Relaxed structures: Ba2ScSbO6

Biaxial strain was applied to Ba2ScSbO6 in the (001) plane. Positive strain is tensile. The atoms and the rest of the lattice relaxed, so that the only stress is the imposed one.

Ba2ScSbO6 (Fm-3m), relaxed in N12 (VASP):
{"group": "Fm-3m", "cell": {"a": 8.157}, "sites": [["Ba", "8c", 0.25, 0.25, 0.25], ["O", "24e", 0, 0, 0.2566], ["Sb", "4b", 0, 0, 0.5], ["Sc", "4a", 0, 0, 0]]}

Ba2ScSbO6 (Fm-3m), relaxed in SCAN (VASP):
{"group": "Fm-3m", "cell": {"a": 8.215}, "sites": [["Ba", "8c", 0.25, 0.25, 0.25], ["O", "24e", 0, 0, 0.257], ["Sb", "4b", 0, 0, 0.5], ["Sc", "4a", 0, 0, 0]]}

Ba2ScSbO6 (Fm-3m), relaxed in optB88-vdW (SIESTA):
{"group": "Fm-3m", "cell": {"a": 8.311}, "sites": [["Ba", "8c", 0.25, 0.25, 0.25], ["O", "24e", 0, 0, 0.2536], ["Sb", "4b", 0, 0, 0.5], ["Sc", "4a", 0, 0, 0]]}

Ba2ScSbO6 (Fm-3m), +0.75% biaxial strain in the (001) plane, relaxed in r2SCAN (our DFT code):
{"group": "I4/mmm", "cell": {"a": 5.857, "c": 8.182}, "sites": [["Ba", "4d", 0, 0.5, 0.25], ["O", "4e", 0, 0, 0.2564], ["O", "8h", 0.2425, 0.2425, 0.5], ["Sb", "2b", 0, 0, 0.5], ["Sc", "2a", 0, 0, 0]]}

Ba2ScSbO6 (Fm-3m), +0.75% biaxial strain in the (001) plane, relaxed in PBEsol (our DFT code):
{"group": "I4/mmm", "cell": {"a": 5.831, "c": 8.148}, "sites": [["Ba", "4d", 0, 0.5, 0.25], ["O", "4e", 0, 0, 0.2552], ["O", "8h", 0.2438, 0.2438, 0.5], ["Sb", "2b", 0, 0, 0.5], ["Sc", "2a", 0, 0, 0]]}

Ba2ScSbO6 (Fm-3m), +0.75% biaxial strain in the (001) plane, relaxed in N12 (VASP):
{"group": "I4/mmm", "cell": {"a": 5.811, "c": 8.119}, "sites": [["Ba", "4d", 0, 0.5, 0.25], ["O", "4e", 0, 0, 0.2561], ["O", "8h", 0.2428, 0.2428, 0.5], ["Sb", "2b", 0, 0, 0.5], ["Sc", "2a", 0, 0, 0]]}

Ba2ScSbO6 (Fm-3m), +0.75% biaxial strain in the (001) plane, relaxed in SCAN (VASP):
{"group": "I4/mmm", "cell": {"a": 5.852, "c": 8.176}, "sites": [["Ba", "4d", 0, 0.5, 0.25], ["O", "4e", 0, 0, 0.2564], ["O", "8h", 0.2424, 0.2424, 0.5], ["Sb", "2b", 0, 0, 0.5], ["Sc", "2a", 0, 0, 0]]}

Ba2ScSbO6 (Fm-3m), +0.75% biaxial strain in the (001) plane, relaxed in optB88-vdW (SIESTA):
{"group": "I4/mmm", "cell": {"a": 5.921, "c": 8.277}, "sites": [["Ba", "4d", 0, 0.5, 0.25], ["O", "4e", 0, 0, 0.2532], ["O", "8h", 0.246, 0.246, 0.5], ["Sb", "2b", 0, 0, 0.5], ["Sc", "2a", 0, 0, 0]]}

Ba2ScSbO6 (Fm-3m), +1.5% biaxial strain in the (001) plane, relaxed in r2SCAN (our DFT code):
{"group": "I4/mmm", "cell": {"a": 5.9, "c": 8.145}, "sites": [["Ba", "4d", 0, 0.5, 0.25], ["O", "4e", 0, 0, 0.2559], ["O", "8h", 0.2419, 0.2419, 0.5], ["Sb", "2b", 0, 0, 0.5], ["Sc", "2a", 0, 0, 0]]}

Ba2ScSbO6 (Fm-3m), +1.5% biaxial strain in the (001) plane, relaxed in PBEsol (our DFT code):
{"group": "I4/mmm", "cell": {"a": 5.874, "c": 8.113}, "sites": [["Ba", "4d", 0, 0.5, 0.25], ["O", "4e", 0, 0, 0.2547], ["O", "8h", 0.2433, 0.2433, 0.5], ["Sb", "2b", 0, 0, 0.5], ["Sc", "2a", 0, 0, 0]]}

Ba2ScSbO6 (Fm-3m), +1.5% biaxial strain in the (001) plane, relaxed in N12 (VASP):
{"group": "I4/mmm", "cell": {"a": 5.854, "c": 8.082}, "sites": [["Ba", "4d", 0, 0.5, 0.25], ["O", "4e", 0, 0, 0.2555], ["O", "8h", 0.2422, 0.2422, 0.5], ["Sb", "2b", 0, 0, 0.5], ["Sc", "2a", 0, 0, 0]]}

Ba2ScSbO6 (Fm-3m), +1.5% biaxial strain in the (001) plane, relaxed in SCAN (VASP):
{"group": "I4/mmm", "cell": {"a": 5.896, "c": 8.14}, "sites": [["Ba", "4d", 0, 0.5, 0.25], ["O", "4e", 0, 0, 0.2559], ["O", "8h", 0.2418, 0.2418, 0.5], ["Sb", "2b", 0, 0, 0.5], ["Sc", "2a", 0, 0, 0]]}

Ba2ScSbO6 (Fm-3m), +1.5% biaxial strain in the (001) plane, relaxed in optB88-vdW (SIESTA):
{"group": "I4/mmm", "cell": {"a": 5.965, "c": 8.245}, "sites": [["Ba", "4d", 0, 0.5, 0.25], ["O", "4e", 0, 0, 0.2527], ["O", "8h", 0.2456, 0.2456, 0.5], ["Sb", "2b", 0, 0, 0.5], ["Sc", "2a", 0, 0, 0]]}

Ba2ScSbO6 (Fm-3m), +2.25% biaxial strain in the (001) plane, relaxed in r2SCAN (our DFT code):
{"group": "I4/mmm", "cell": {"a": 5.944, "c": 8.11}, "sites": [["Ba", "4d", 0, 0.5, 0.25], ["O", "4e", 0, 0, 0.2554], ["O", "8h", 0.2412, 0.2412, 0.5], ["Sb", "2b", 0, 0, 0.5], ["Sc", "2a", 0, 0, 0]]}

Ba2ScSbO6 (Fm-3m), +2.25% biaxial strain in the (001) plane, relaxed in PBEsol (our DFT code):
{"group": "I4/mmm", "cell": {"a": 5.918, "c": 8.079}, "sites": [["Ba", "4d", 0, 0.5, 0.25], ["O", "4e", 0, 0, 0.2543], ["O", "8h", 0.2427, 0.2427, 0.5], ["Sb", "2b", 0, 0, 0.5], ["Sc", "2a", 0, 0, 0]]}

Ba2ScSbO6 (Fm-3m), +2.25% biaxial strain in the (001) plane, relaxed in N12 (VASP):
{"group": "I4/mmm", "cell": {"a": 5.898, "c": 8.048}, "sites": [["Ba", "4d", 0, 0.5, 0.25], ["O", "4e", 0, 0, 0.255], ["O", "8h", 0.2415, 0.2415, 0.5], ["Sb", "2b", 0, 0, 0.5], ["Sc", "2a", 0, 0, 0]]}

Ba2ScSbO6 (Fm-3m), +2.25% biaxial strain in the (001) plane, relaxed in SCAN (VASP):
{"group": "I4/mmm", "cell": {"a": 5.939, "c": 8.105}, "sites": [["Ba", "4d", 0, 0.5, 0.25], ["O", "4e", 0, 0, 0.2554], ["O", "8h", 0.2411, 0.2411, 0.5], ["Sb", "2b", 0, 0, 0.5], ["Sc", "2a", 0, 0, 0]]}

Ba2ScSbO6 (Fm-3m), +2.25% biaxial strain in the (001) plane, relaxed in optB88-vdW (SIESTA):
{"group": "I4/mmm", "cell": {"a": 6.009, "c": 8.214}, "sites": [["Ba", "4d", 0, 0.5, 0.25], ["O", "4e", 0, 0, 0.2523], ["O", "8h", 0.2451, 0.2451, 0.5], ["Sb", "2b", 0, 0, 0.5], ["Sc", "2a", 0, 0, 0]]}

Ba2ScSbO6 (Fm-3m), +2.25% biaxial strain in the (001) plane, other dimensions held, relaxed in r2SCAN (our DFT code):
{"group": "I4/mmm", "cell": {"a": 5.944, "c": 8.221}, "sites": [["Ba", "4d", 0, 0.5, 0.25], ["O", "4e", 0, 0, 0.2563], ["O", "8h", 0.2414, 0.2414, 0.5], ["Sb", "2b", 0, 0, 0.5], ["Sc", "2a", 0, 0, 0]]}

Ba2ScSbO6 (Fm-3m), +2.25% biaxial strain in the (001) plane, other dimensions held, relaxed in PBEsol (our DFT code):
{"group": "I4/mmm", "cell": {"a": 5.918, "c": 8.185}, "sites": [["Ba", "4d", 0, 0.5, 0.25], ["O", "4e", 0, 0, 0.2551], ["O", "8h", 0.2429, 0.2429, 0.5], ["Sb", "2b", 0, 0, 0.5], ["Sc", "2a", 0, 0, 0]]}

Ba2ScSbO6 (Fm-3m), +2.25% biaxial strain in the (001) plane, other dimensions held, relaxed in N12 (VASP):
{"group": "I4/mmm", "cell": {"a": 5.898, "c": 8.157}, "sites": [["Ba", "4d", 0, 0.5, 0.25], ["O", "4e", 0, 0, 0.2559], ["O", "8h", 0.2417, 0.2417, 0.5], ["Sb", "2b", 0, 0, 0.5], ["Sc", "2a", 0, 0, 0]]}

Ba2ScSbO6 (Fm-3m), +2.25% biaxial strain in the (001) plane, other dimensions held, relaxed in SCAN (VASP):
{"group": "I4/mmm", "cell": {"a": 5.939, "c": 8.215}, "sites": [["Ba", "4d", 0, 0.5, 0.25], ["O", "4e", 0, 0, 0.2563], ["O", "8h", 0.2412, 0.2412, 0.5], ["Sb", "2b", 0, 0, 0.5], ["Sc", "2a", 0, 0, 0]]}

Ba2ScSbO6 (Fm-3m), +2.25% biaxial strain in the (001) plane, other dimensions held, relaxed in optB88-vdW (SIESTA):
{"group": "I4/mmm", "cell": {"a": 6.009, "c": 8.312}, "sites": [["Ba", "4d", 0, 0.5, 0.25], ["O", "4e", 0, 0, 0.253], ["O", "8h", 0.2454, 0.2454, 0.5], ["Sb", "2b", 0, 0, 0.5], ["Sc", "2a", 0, 0, 0]]}
